Relaxed point defects in BeCdSi2P4 (I-4)

Each is one defect in a periodic cell, named by the atoms that it adds and removes. Nearby atoms may have rearranged, and its site needn't be the most stable one. Unless it was free, the lattice is the bulk crystal's, which may come from another functional.

Cd in place of one P atom (Be6Cd7P23Si12, charge -1), loosely relaxed in r2SCAN:
48
Lattice="2.6878 -8.0634 -5.2333 2.6878 8.0634 -5.2333 8.0634 -2.6878 5.2333" pbc="T T T"
Si 8.023 0.018 -7.799
Cd 5.503 -2.735 -7.698
P 3.858 -1.244 -6.453
P 3.818 4.133 -6.45
P 7.056 -4.288 -6.392
P 9.253 -1.22 -6.385
P 6.792 1.265 -6.411
Si 5.289 0.02 -5.265
Be 2.73 -7.992 -5.169
Si 5.445 -5.396 -5.227
Be 8.099 -2.692 -5.199
Si 10.709 0.054 -5.198
P 4.02 1.525 -4.177
P 6.589 4.004 -4.154
P 4.153 -3.916 -4.054
P 6.551 -1.466 -4.07
P 6.629 -6.902 -3.984
P 9.548 -3.845 -3.984
P 11.967 -1.41 -4.007
P 9.436 1.559 -4.009
P 4.098 6.857 -3.997
Si 5.462 2.599 -2.888
Cd 7.918 0.067 -2.676
Cd 8.079 -5.354 -2.637
Cd 2.673 -5.324 -2.606
Si 5.34 -2.663 -2.609
Si 10.707 -2.595 -2.571
Cd 2.691 0.076 -2.649
Cd 7.99 5.302 -2.535
P 9.518 -6.799 -1.174
P 6.581 -3.913 -1.217
P 4.078 -1.42 -1.224
P 9.427 -1.344 -1.192
P 1.239 1.456 -1.157
P 9.62 4.053 -1.116
Cd 6.323 1.452 -0.861
Si 2.607 -2.644 -0.074
Be 10.742 -5.371 0.011
Be 5.337 -5.308 -0.031
Si 8.024 -2.665 0.022
Be 10.646 0.051 -0.016
Si 8.217 2.77 0.107
Be 5.186 -0.272 0.204
P 9.305 -4.133 1.191
P 6.796 -1.289 1.311
P 9.397 1.235 1.343
Si 8.034 -5.293 2.642
Si 8.068 0.001 2.661

Cd in place of one P atom (Be6Cd7P23Si12, charge -3), loosely relaxed in r2SCAN:
48
Lattice="2.6878 -8.0634 -5.2333 2.6878 8.0634 -5.2333 8.0634 -2.6878 5.2333" pbc="T T T"
Si 8.022 0.014 -7.822
Cd 5.558 -2.774 -7.709
P 3.918 -1.276 -6.495
P 3.819 4.126 -6.477
P 7.066 -4.278 -6.386
P 9.248 -1.217 -6.407
P 6.799 1.25 -6.425
Be 2.731 -2.688 -5.257
Be 2.742 -8.003 -5.193
Si 5.466 -5.382 -5.239
Be 8.115 -2.693 -5.207
Si 5.293 0.023 -5.242
Si 10.695 0.056 -5.217
P 3.979 1.578 -4.21
P 4.162 -3.895 -4.064
P 6.585 -1.492 -4.138
P 9.443 1.566 -4.059
P 6.574 3.979 -4.146
P 6.641 -6.899 -4.009
P 9.536 -3.845 -4.031
P 11.978 -1.425 -4.04
P 4.098 6.857 -4.03
Si 5.444 2.563 -2.855
Cd 8.165 -0.152 -2.784
Cd 8.101 -5.366 -2.651
Cd 2.711 0.059 -2.687
Cd 2.689 -5.332 -2.625
Si 10.739 -2.656 -2.608
Si 5.38 -2.641 -2.629
Cd 8.003 5.291 -2.544
P 9.561 -6.809 -1.189
P 6.595 -3.914 -1.233
P 4.104 -1.416 -1.231
P 9.526 -1.43 -1.181
P 1.27 1.444 -1.173
P 9.618 4.018 -1.119
Cd 6.523 1.219 -1.042
Si 2.615 -2.645 -0.095
Be 5.327 -5.306 -0.041
Si 8.045 -2.678 0.019
Be 10.625 0.092 -0.05
Si 8.211 2.688 0.065
Be 5.215 -0.266 0.19
P 9.329 -4.168 1.163
P 6.818 -1.283 1.305
P 9.428 1.222 1.31
Si 8.027 -5.304 2.626
Si 8.118 0.005 2.653

Cd in place of one P atom (Be6Cd7P23Si12, charge -2, atomic moments summing to 0.3 μB), loosely relaxed in r2SCAN:
48
Lattice="2.6878 -8.0634 -5.2333 2.6878 8.0634 -5.2333 8.0634 -2.6878 5.2333" pbc="T T T"
Si 8.039 0.012 -7.824
Cd 5.539 -2.759 -7.713
P 3.9 -1.26 -6.479
P 3.829 4.121 -6.479
P 7.08 -4.299 -6.408
P 9.263 -1.231 -6.412
P 6.811 1.246 -6.428
Si 5.309 0.016 -5.255
Be 2.753 -8.009 -5.189
Si 5.471 -5.405 -5.248
Be 2.719 -2.694 -5.247
Be 8.12 -2.71 -5.218
Si 10.716 0.039 -5.22
P 4.003 1.545 -4.213
P 6.6 3.984 -4.172
P 4.171 -3.925 -4.075
P 6.583 -1.499 -4.115
P 6.657 -6.916 -4.014
P 9.552 -3.851 -4.016
P 11.988 -1.432 -4.039
P 9.454 1.555 -4.046
P 4.114 6.848 -4.024
Si 5.464 2.576 -2.905
Cd 8.103 -5.371 -2.657
Cd 8.022 -0.032 -2.734
Cd 2.716 0.063 -2.679
Cd 2.693 -5.343 -2.624
Si 5.37 -2.672 -2.636
Si 10.736 -2.63 -2.6
Cd 8.008 5.281 -2.548
P 9.547 -6.811 -1.189
P 6.602 -3.929 -1.241
P 4.103 -1.432 -1.246
P 9.476 -1.386 -1.204
P 1.263 1.44 -1.177
P 9.638 4.027 -1.129
Cd 6.406 1.375 -0.936
Be 5.348 -5.321 -0.05
Si 2.621 -2.653 -0.096
Si 8.046 -2.687 0.005
Be 10.645 0.065 -0.045
Si 8.238 2.736 0.096
Be 5.22 -0.29 0.179
P 9.334 -4.157 1.163
P 6.819 -1.305 1.293
P 9.426 1.212 1.322
Si 8.046 -5.302 2.618
Si 8.096 -0.012 2.646

Cd in place of one Si atom (Be6Cd7P24Si11, charge -2), relaxed in r2SCAN:
48
Lattice="2.6878 -8.0634 -5.2333 2.6878 8.0634 -5.2333 8.0634 -2.6878 5.2333" pbc="T T T"
Be 5.37 -0.002 -10.433
Cd 5.348 -2.682 -7.896
P 3.723 -1.419 -6.541
P 7.038 1.405 -6.526
P 6.825 -4.069 -6.418
P 9.251 -1.268 -6.43
P 3.922 4.135 -6.423
Si 5.373 -5.359 -5.251
Cd 5.365 -0.003 -5.268
Be 8.044 -2.723 -5.201
Si 10.724 -0.053 -5.22
Be 2.668 2.754 -5.196
P 6.674 -6.855 -4.118
P 4.134 -3.894 -4.054
P 9.461 -3.915 -4.095
P 11.97 -1.51 -4.001
P 9.517 1.439 -4.001
P 3.976 1.636 -3.951
P 6.619 3.895 -4.036
P 4.163 6.871 -4.022
P 6.752 -1.617 -3.923
Si 5.439 -7.987 -2.626
Cd 2.706 -5.39 -2.629
Cd 8.057 -5.384 -2.631
Si 10.692 -2.763 -2.616
Si 5.449 -2.748 -2.603
Cd 2.707 0.011 -2.604
Cd 8.071 -0.039 -2.583
Si 5.293 2.739 -2.618
Si 10.767 2.681 -2.604
Cd 8.055 5.373 -2.618
P 6.572 1.466 -1.256
P 9.485 -6.861 -1.189
P 4.202 -1.46 -1.223
P 9.588 -1.433 -1.163
P 1.19 1.432 -1.176
P 9.541 3.934 -1.193
P 6.639 -3.964 -1.135
Be 5.411 0.006 -0.051
Be 5.453 -5.368 0.02
Be 10.691 -5.416 -0.03
Si 2.716 -2.672 0
Si 8.104 -2.673 -0.001
Si 8.026 2.69 -0.027
P 9.319 -4.163 1.215
P 6.818 -1.222 1.189
P 9.258 1.22 1.161
Si 8.054 -0.004 2.622

Cd in place of one Si atom (Be6Cd7P24Si11, charge -1, atomic moments summing to 0.5 μB), relaxed in r2SCAN:
48
Lattice="2.6878 -8.0634 -5.2333 2.6878 8.0634 -5.2333 8.0634 -2.6878 5.2333" pbc="T T T"
Be 5.375 0 -10.445
Cd 5.35 -2.657 -7.885
Cd 5.381 2.67 -7.852
P 3.693 -1.401 -6.501
P 7.055 1.399 -6.526
P 6.817 -4.061 -6.422
P 9.251 -1.265 -6.434
P 3.919 4.134 -6.424
Si 5.381 -5.367 -5.252
Cd 5.388 0.003 -5.277
Be 8.052 -2.719 -5.217
Si 10.725 -0.054 -5.224
P 6.685 -6.855 -4.121
P 9.447 -3.925 -4.104
P 4.14 -3.909 -4.049
P 11.98 -1.51 -4.01
P 9.517 1.437 -4.004
P 3.968 1.629 -3.951
P 6.616 3.899 -4.042
P 4.156 6.877 -4.027
P 6.769 -1.628 -3.902
Si 10.687 -2.764 -2.656
Si 5.448 -7.994 -2.646
Cd 8.061 -5.394 -2.629
Si 5.435 -2.757 -2.588
Cd 2.71 0 -2.591
Cd 8.076 -0.014 -2.575
Si 5.296 2.749 -2.624
Si 10.76 2.685 -2.603
P 6.563 1.466 -1.252
P 9.486 -6.862 -1.186
P 4.202 -1.462 -1.21
P 9.598 -1.457 -1.166
P 1.196 1.435 -1.181
P 9.538 3.941 -1.195
P 6.645 -3.975 -1.138
Be 5.449 -5.362 0.02
Be 10.674 -5.434 -0.011
Si 2.708 -2.672 0.001
Si 8.097 -2.686 0.004
Be 5.415 0.002 -0.048
Be 10.726 0.078 0.021
Si 8.023 2.696 -0.04
P 9.321 -4.164 1.223
P 6.826 -1.222 1.185
P 9.253 1.242 1.177
Cd 5.37 -2.687 2.607
Si 8.053 -0.003 2.626

Si in place of one Be atom (Be5Cd6P24Si13, charge +2), relaxed in r2SCAN:
48
Lattice="2.6878 -8.0634 -5.2333 2.6878 8.0634 -5.2333 8.0634 -2.6878 5.2333" pbc="T T T"
Cd 5.331 -2.735 -7.815
P 6.854 -4.126 -6.426
P 3.91 -1.263 -6.419
P 9.262 -1.257 -6.429
P 6.848 1.269 -6.404
P 3.888 4.12 -6.43
Si 5.4 -5.357 -5.195
Be 2.698 -2.693 -5.236
Be 8.046 -2.68 -5.213
Si 5.374 -0.001 -5.228
Be 2.692 2.672 -5.231
P 6.625 -6.86 -4.043
P 4.123 -3.901 -4.041
P 9.503 -3.899 -4.043
P 6.614 -1.472 -4.034
P 11.982 -1.436 -3.993
P 4.13 1.479 -4.041
P 9.502 1.467 -4.036
P 6.61 3.904 -4.037
P 4.133 6.81 -3.98
Cd 2.726 -0.051 -2.673
Si 5.384 -8.012 -2.579
Cd 8.058 -5.373 -2.625
Cd 2.728 -5.349 -2.588
Si 5.383 -2.693 -2.612
Si 10.742 -2.732 -2.584
Cd 8.064 -0.017 -2.627
Si 5.371 2.687 -2.61
P 1.257 1.441 -1.26
P 9.498 3.924 -1.26
P 9.548 -6.809 -1.211
P 6.591 -3.948 -1.203
P 4.169 -1.434 -1.201
P 9.551 -1.432 -1.208
P 6.597 1.433 -1.214
Si 8.043 -8.029 -0.055
Be 5.385 -5.358 0.011
Si 2.705 -2.708 -0.048
Si 8.069 -2.693 -0.036
Si 0.002 -0.001 -0.005
Be 5.383 0.002 -0.008
Si 8.029 2.665 0.03
P 9.319 -4.163 1.163
P 6.813 -1.229 1.16
P 9.312 1.199 1.186
Si 8.112 -5.388 2.579
Cd 5.338 -2.641 2.564
Si 8.019 0.001 2.58

Si in place of one Be atom (Be5Cd6P24Si13, charge +1, atomic moments summing to 0.4 μB), loosely relaxed in r2SCAN:
48
Lattice="2.6878 -8.0634 -5.2333 2.6878 8.0634 -5.2333 8.0634 -2.6878 5.2333" pbc="T T T"
Si 5.382 0.004 -10.351
Cd 5.355 -2.715 -7.841
P 6.861 -4.129 -6.443
P 3.911 -1.252 -6.444
P 9.25 -1.238 -6.439
P 6.845 1.264 -6.441
P 3.897 4.116 -6.432
Si 5.395 -5.364 -5.215
Be 2.697 -2.689 -5.247
Be 8.052 -2.675 -5.231
Si 5.378 0.006 -5.247
Be 2.695 2.681 -5.224
P 4.13 -3.901 -4.052
P 6.615 -6.864 -4.048
P 9.503 -3.891 -4.045
P 6.623 -1.467 -4.049
P 11.917 -1.375 -4.046
P 4.129 1.468 -4.033
P 9.443 1.531 -4.029
P 6.678 3.848 -4.038
P 4.196 6.739 -4.044
Si 5.361 -8.049 -2.616
Cd 2.7 -5.362 -2.62
Cd 8.061 -5.378 -2.635
Si 5.392 -2.688 -2.628
Si 10.749 -2.694 -2.608
Cd 2.715 -0.054 -2.639
Cd 8.063 -0.008 -2.625
Si 5.395 2.673 -2.615
P 9.526 -6.809 -1.197
P 6.596 -3.942 -1.216
P 4.185 -1.457 -1.202
P 9.548 -1.428 -1.203
P 1.227 1.427 -1.231
P 6.599 1.429 -1.19
P 9.528 3.95 -1.217
Si 7.975 -7.981 -0.017
Be 5.386 -5.361 -0.013
Si 2.766 -2.771 -0.024
Si 8.066 -2.691 -0.027
Be 5.381 -0.01 0
Si 8.045 2.676 0.031
P 9.319 -4.166 1.17
P 6.807 -1.233 1.177
P 9.303 1.197 1.203
Si 8.094 -5.374 2.599
Cd 5.341 -2.654 2.6
Si 8.011 -0.004 2.608

Si in place of one Cd atom (Be6Cd5P24Si13, charge +2), loosely relaxed in r2SCAN:
48
Lattice="2.6878 -8.0634 -5.2333 2.6878 8.0634 -5.2333 8.0634 -2.6878 5.2333" pbc="T T T"
Cd 5.378 -2.7 -7.857
P 6.733 1.341 -6.559
P 4.015 4.009 -6.568
P 6.825 -4.116 -6.398
P 3.891 -1.299 -6.412
P 9.252 -1.218 -6.408
Be 2.7 2.648 -5.254
Si 5.368 -5.424 -5.237
Be 8.054 -2.68 -5.227
Si 5.298 0.001 -5.238
P 9.584 -3.836 -4.083
P 6.553 -1.505 -4.077
P 9.454 1.461 -4.066
P 4.138 6.811 -4.058
P 6.66 -6.83 -4.043
P 4.104 1.474 -4.025
P 6.621 3.897 -4.008
P 4.017 -4.018 -3.918
P 12.102 -1.371 -3.932
Si 5.39 -8.049 -2.674
Cd 8.108 -5.306 -2.661
Si 2.686 -5.39 -2.634
Si 5.344 -2.686 -2.567
Si 10.774 -2.685 -2.558
Cd 2.671 -0.023 -2.624
Cd 8.017 -0.038 -2.643
Si 5.355 2.681 -2.588
Cd 8.077 5.371 -2.593
P 9.549 -6.791 -1.237
P 6.597 -3.938 -1.211
P 4.17 -1.408 -1.181
P 9.523 -1.427 -1.208
P 1.214 1.427 -1.207
P 6.6 1.438 -1.199
P 9.601 3.909 -1.182
Si 8.067 -7.997 -0.028
Be 10.703 -5.405 0.022
Be 5.349 -5.332 -0.022
Si 2.746 -2.703 -0.012
Si 8.053 -2.677 -0.004
Be 0.057 0.007 0.015
Be 5.412 0.012 0.013
Si 8.091 2.681 -0.019
P 9.303 -4.163 1.176
P 6.815 -1.219 1.206
P 9.342 1.21 1.168
Si 8.064 -5.394 2.555
Si 8.087 0 2.599

Si in place of one Cd atom (Be6Cd5P24Si13, charge +1, atomic moments summing to 0.3 μB), loosely relaxed in r2SCAN:
48
Lattice="2.6878 -8.0634 -5.2333 2.6878 8.0634 -5.2333 8.0634 -2.6878 5.2333" pbc="T T T"
Cd 5.383 -2.698 -7.853
Si 5.391 2.699 -7.792
P 6.781 1.295 -6.603
P 3.94 4.047 -6.593
P 6.832 -4.124 -6.398
P 3.897 -1.291 -6.402
P 9.286 -1.239 -6.399
Si 5.333 0.011 -5.253
Be 2.738 -8.032 -5.202
Si 5.356 -5.424 -5.228
Be 8.065 -2.683 -5.226
P 9.579 -3.835 -4.063
P 6.557 -1.514 -4.079
P 9.45 1.467 -4.076
P 4.133 6.816 -4.07
P 6.656 -6.845 -4.042
P 4.113 1.481 -4.044
P 6.622 3.888 -4.049
P 4.012 -4.033 -3.913
P 12.134 -1.353 -3.898
Si 5.409 -8.091 -2.66
Cd 8.106 -5.322 -2.651
Si 5.333 -2.694 -2.571
Si 10.785 -2.672 -2.553
Cd 2.678 -0.018 -2.636
Cd 8.018 -0.036 -2.647
Si 5.37 2.687 -2.599
Cd 8.062 5.371 -2.608
P 9.552 -6.799 -1.224
P 6.587 -3.944 -1.213
P 4.16 -1.418 -1.182
P 9.525 -1.422 -1.205
P 1.213 1.424 -1.211
P 6.604 1.442 -1.2
P 9.577 3.955 -1.189
Si 8.093 -8.021 0.006
Be 5.338 -5.353 -0.045
Be 10.709 -5.412 0.036
Si 2.713 -2.72 -0.034
Si 8.05 -2.682 -0.01
Be 5.411 0.01 0.01
Be 10.757 -0.02 -0.023
Si 8.093 2.7 -0.022
P 9.293 -4.167 1.175
P 6.816 -1.217 1.199
P 9.338 1.214 1.168
Si 8.021 -5.364 2.568
Si 8.083 0.001 2.603

P in place of one Si atom (Be16Cd16P65Si31, charge +1), relaxed in r2SCAN:
128
Lattice="0 -10.7512 -10.4666 -10.7512 0 -10.4666 10.7512 0 -10.4666" pbc="T T T"
Cd -0.004 -8.065 -28.768
P 1.482 -9.505 -27.368
Be 2.696 -8.102 -26.162
P 4.134 -9.289 -24.965
P -1.241 -9.271 -24.937
P 1.238 -6.864 -24.939
P -0.003 -8.065 -23.553
Cd 2.695 -5.365 -23.525
P 1.199 -9.298 -22.165
P -1.206 -6.834 -22.165
P -4.179 -9.315 -22.135
P 6.589 -9.31 -22.127
P 4.173 -6.815 -22.136
P 1.214 -3.923 -22.134
Si -8.069 -8.069 -20.93
Si -2.699 -8.098 -20.932
Si 2.692 -8.032 -20.933
Be 0.033 -5.367 -20.949
P 3.928 -9.533 -19.752
P -1.43 -4.17 -19.751
P -6.81 -9.537 -19.737
P -1.433 -9.543 -19.736
P 9.318 -9.535 -19.735
P -3.934 -6.598 -19.75
P 1.428 -6.588 -19.735
P 6.806 -6.594 -19.736
P 3.938 -4.162 -19.737
P 1.431 -1.218 -19.734
Si 2.675 -10.745 -18.33
Si 8.069 -10.743 -18.315
Cd -5.382 -8.063 -18.302
Cd -0.004 -8.064 -18.304
Cd 5.375 -8.068 -18.303
Si -8.073 -5.387 -18.315
Si -2.681 -5.384 -18.329
Si 2.687 -5.373 -18.32
Cd -5.38 -2.689 -18.302
Cd -0.006 -2.689 -18.302
Cd 5.371 -2.689 -18.305
P -3.9 -9.507 -16.9
P 1.472 -9.505 -16.899
P 6.861 -9.502 -16.881
P -6.865 -6.629 -16.88
P -1.478 -6.625 -16.898
P 3.895 -6.623 -16.9
P 9.265 -6.624 -16.899
P -3.898 -4.139 -16.906
P 1.475 -4.13 -16.899
P 6.848 -4.133 -16.899
P -1.475 -1.235 -16.88
P 3.897 -1.246 -16.898
Be -2.686 -8.069 -15.707
Be 2.683 -8.063 -15.708
Be 8.054 -8.031 -15.695
Si -5.374 -5.38 -15.697
Si 0.002 -5.381 -15.702
Si 5.367 -5.372 -15.703
Si 10.717 -5.372 -15.698
Be -2.687 -2.696 -15.705
Be 2.693 -2.693 -15.711
Si 0.032 -0.008 -15.699
P -1.255 -9.281 -14.503
P 4.115 -9.28 -14.506
P -4.12 -6.852 -14.507
P 1.251 -6.851 -14.504
P 6.613 -6.845 -14.5
P -6.631 -3.904 -14.507
P -1.253 -3.911 -14.507
P 4.119 -3.904 -14.503
P 9.491 -3.896 -14.499
P -4.124 -1.477 -14.51
P 1.256 -1.486 -14.5
P 6.628 -1.478 -14.505
Si -5.366 -8.067 -13.089
Si -0.002 -8.065 -13.089
Si 5.361 -8.063 -13.089
Cd -2.691 -5.377 -13.071
Cd 2.684 -5.378 -13.073
Cd 8.044 -5.365 -13.086
Si -5.378 -2.689 -13.087
Si -0.003 -2.7 -13.089
Si 5.373 -2.689 -13.091
Cd -8.068 -0.001 -13.071
Cd -2.704 -0.015 -13.058
Cd 2.699 -0.014 -13.086
Cd 8.059 -0.001 -13.074
P 1.208 -9.311 -11.664
P -1.213 -6.819 -11.665
P 4.156 -6.82 -11.661
P -4.169 -3.937 -11.664
P 1.207 -3.941 -11.661
P 6.581 -3.933 -11.657
P -1.219 -1.456 -11.669
P -6.587 -1.442 -11.665
P 4.164 -1.446 -11.658
P 9.539 -1.438 -11.662
Be 0.002 -10.75 -10.471
Si -2.686 -8.062 -10.463
Be -5.374 -5.373 -10.469
Be -0.004 -5.382 -10.47
Be 5.368 -5.38 -10.472
Si -8.06 -2.684 -10.462
Si -2.696 -2.696 -10.462
Si 2.682 -2.695 -10.466
Si 8.064 -2.684 -10.466
Be -5.38 -0.008 -10.469
Be -0.036 -0.012 -10.483
Be 5.38 0 -10.472
P 1.429 -6.597 -9.267
P -1.435 -4.162 -9.268
P 3.932 -4.166 -9.261
P -3.943 -1.22 -9.27
P 1.426 -1.211 -9.284
P 6.814 -1.215 -9.259
Si -2.696 -5.374 -7.859
Si -8.06 -0.005 -7.86
Si -2.693 -0.006 -7.855
Cd -0.001 -2.689 -7.835
P 1.47 -4.144 -6.415
P -1.48 -1.248 -6.432
P 3.892 -1.239 -6.438
Be -2.695 -2.688 -5.245
Be 2.685 -2.684 -5.239
Si -5.371 -0.008 -5.236
Si -0.006 0 -5.234
Si 5.37 0.001 -5.23
P 1.249 -1.471 -4.04
Si -0.002 -2.68 -2.622
